Relaxed structures: P21/c HfO2(11-1) on P2/c GdTaO4(11-1)

1 cell of HfO2(11-1) on 1 of GdTaO4(11-1), with [101] along [101]; the film is strained by +3.9% and +3.2% in the plane and −2.5% along its normal. The learned potential PET-MAD placed the film on the substrate, for up to three pairs of terminations. DFT then relaxed up to 6 Å on each side of the interface, with the rest of the substrate held and the rest of the film rigid, and the same atoms of each slab alone.

The interface (12 Gd, 24 Hf, 96 O and 12 Ta atoms), relaxed in r2SCAN+rVV10:
144
Lattice="6.959 0 0 3.3406 6.7157 0 0 0 50.4" pbc="T T F"
O 2.691 3.651 6.94
O 5.067 6.422 7.254
O 6.576 4.017 7.373
O 4.558 0.164 7.682
O 6.938 1.599 8.06
Ta 8.35 2.983 8.078
Gd 3.042 6.039 8.076
Gd 4.833 2.495 8.156
Ta 6.455 5.742 8.199
O 2.727 2.035 9.021
O 8.302 4.57 9.129
O 4.663 4.595 9.16
O 6.349 6.176 10.15
O 9.946 6.365 10.327
O 5.127 2.012 10.362
O 7.839 2.491 11.011
Ta 4.647 5.11 11.055
Gd 2.999 1.565 11.193
Gd 8.127 4.823 11.342
Ta 6.493 1.282 11.421
O 3.285 3.913 11.49
O 1.217 0.072 12.142
O 6.024 4.366 12.086
O 4.766 0.2 12.32
O 6.367 1.757 13.339
O 2.957 1.885 13.517
O 8.449 4.307 13.573
Ta 4.662 0.689 14.238
O 4.215 4.76 14.206
Gd 6.332 3.861 14.37
Gd 1.182 0.369 14.466
Ta 2.853 3.542 14.599
O 6.64 6.186 14.63
O 4.557 2.346 15.32
O 9.365 6.64 15.264
O 8.107 2.474 15.498
O 2.748 4.031 16.517
O 6.298 4.158 16.695
O 4.831 6.58 16.751
O 4.215 0.318 17.384
Ta 8.002 2.963 17.416
Gd 9.673 6.135 17.549
Gd 4.523 2.643 17.644
O 6.64 1.744 17.808
Ta 6.193 5.815 17.777
O 2.406 2.198 18.442
O 7.898 4.62 18.498
O 4.488 4.747 18.676
O 6.089 6.305 19.695
O 4.83 2.147 19.927
O 9.608 6.422 19.885
O 7.551 2.612 20.54
Ta 4.38 5.241 20.595
Gd 2.711 1.692 20.714
Gd 7.866 4.95 20.824
Ta 6.208 1.389 20.935
O 3.027 4.022 21.037
O 0.967 0.194 21.633
O 5.746 4.472 21.606
O 4.399 0.35 21.878
O 6.128 1.812 22.833
O 2.607 1.969 23.046
O 8.183 4.642 23.094
O 3.908 5.007 23.733
Ta 4.378 0.833 23.783
Gd 6.034 4.069 23.869
Gd 0.853 0.614 24.017
Ta 2.588 3.686 24.02
O 6.336 6.425 24.547
O 4.414 2.541 24.584
O 7.699 2.84 24.821
O 5.724 0.143 24.937
O 2.723 3.763 25.916
O 1.014 0.68 26.332
O 5.745 4.212 26.284
Hf 7.734 3.262 26.791
Hf 5.955 6.209 26.914
O 4.01 1.067 26.983
O 7.917 5.269 27.024
Hf 5.996 0.073 27.06
Hf 4.191 3.114 27.269
O 6.208 2.116 27.745
O 3.825 5.363 27.744
O 2.225 2.795 28.147
O 6.072 5.947 28.883
O 9.03 6.655 29.256
O 4.436 3.335 29.356
Hf 4.109 5.694 29.747
Hf 5.953 1.96 29.947
O 0.952 1.021 29.963
Hf 2.336 2.581 30.136
O 7.316 3.567 30.078
Hf 7.476 5.613 30.353
O 3.861 1.189 30.718
O 2.576 4.628 30.821
O 5.511 5.433 31.236
O 6.1 1.598 31.921
O 2.073 2.386 32.323
O 7.749 5.841 32.449
Hf 4.125 1.431 32.789
O 4.305 3.483 32.973
Hf 2.331 4.439 33.011
Hf 5.662 5.066 33.206
O 3.687 6.021 33.243
Hf 7.486 1.359 33.427
O 7.203 3.663 33.767
O 2.578 0.403 33.894
O 5.511 1.192 34.296
O 2.482 4.072 34.981
O 5.414 4.86 35.383
O 7.749 1.6 35.509
Hf 7.465 3.905 35.849
O 7.646 5.957 36.032
Hf 2.331 0.197 36.071
Hf 5.661 0.824 36.265
O 3.687 1.779 36.303
Hf 3.868 3.833 36.487
O 3.584 6.138 36.827
O 5.918 2.877 36.953
O 1.892 3.666 37.355
O 5.822 6.546 38.04
O 5.414 0.619 38.443
O 4.135 4.099 38.559
Hf 3.85 6.371 38.901
O 7.645 1.695 39.099
Hf 5.658 2.692 39.122
Hf 2.048 3.254 39.349
O 7.03 4.266 39.337
Hf 7.212 6.331 39.541
O 3.604 1.926 39.904
O 9.259 5.346 40.049
O 5.226 6.062 40.445
O 5.843 2.337 41.086
O 1.791 3.123 41.478
O 7.504 6.635 41.575
Hf 3.865 2.132 42.131
Hf 8.928 5.127 42.1
Hf 5.419 5.827 42.384
O 3.932 4.229 42.454
O 3.343 6.682 42.519
Hf 7.064 2.04 42.607
O 7.06 4.503 42.932
O 2.247 1.083 43.007
O 5.325 1.988 43.512

The strained slab of P21/c HfO2(11-1) alone (24 Hf and 48 O atoms), relaxed in r2SCAN+rVV10:
72
Lattice="6.959 0 0 3.3406 6.7157 0 0 0 32" pbc="T T F"
O 2.659 3.26 7.138
O 5.741 4.171 7.636
O 0.927 0.791 7.729
Hf 7.868 3.196 8.037
O 7.978 5.302 8.117
O 4.049 1.038 8.226
Hf 5.921 6.145 8.259
Hf 6.01 0.134 8.548
Hf 4.105 3.142 8.514
O 3.836 5.351 9.061
O 6.195 2.144 9.174
O 2.135 2.973 9.568
O 6.109 5.899 10.196
O 9.036 6.631 10.593
O 4.38 3.344 10.75
Hf 4.121 5.647 11.1
O 0.967 1 11.29
Hf 5.942 2.017 11.291
Hf 2.329 2.571 11.522
O 7.296 3.566 11.555
Hf 7.483 5.608 11.741
O 3.853 1.162 12.076
O 2.565 4.655 12.194
O 5.509 5.433 12.597
O 6.099 1.597 13.282
O 2.072 2.385 13.684
O 7.747 5.841 13.811
Hf 4.123 1.43 14.151
O 4.304 3.483 14.334
Hf 2.329 4.438 14.373
Hf 5.66 5.065 14.567
O 3.686 6.02 14.605
Hf 7.485 1.358 14.789
O 7.201 3.663 15.129
O 2.577 0.403 15.255
O 5.509 1.191 15.657
O 2.48 4.071 16.342
O 5.412 4.859 16.744
O 7.747 1.599 16.87
Hf 7.464 3.904 17.211
Hf 2.329 0.196 17.432
O 7.644 5.957 17.394
Hf 5.66 0.824 17.627
O 3.686 1.779 17.664
Hf 3.866 3.832 17.849
O 3.583 6.137 18.188
O 5.917 2.877 18.315
O 1.891 3.665 18.717
O 5.821 6.545 19.402
O 5.412 0.618 19.804
O 4.134 4.098 19.92
Hf 3.848 6.37 20.263
O 7.643 1.695 20.461
Hf 5.657 2.691 20.483
Hf 2.046 3.254 20.71
O 7.028 4.265 20.699
Hf 7.211 6.33 20.902
O 3.602 1.926 21.265
O 9.257 5.345 21.411
O 5.225 6.062 21.807
O 5.841 2.336 22.447
O 1.79 3.123 22.84
O 7.502 6.635 22.937
Hf 3.864 2.132 23.492
Hf 8.927 5.126 23.461
Hf 5.418 5.827 23.745
O 3.931 4.229 23.816
O 3.342 6.681 23.881
Hf 7.063 2.039 23.968
O 7.058 4.502 24.293
O 2.246 1.082 24.369
O 5.324 1.987 24.873
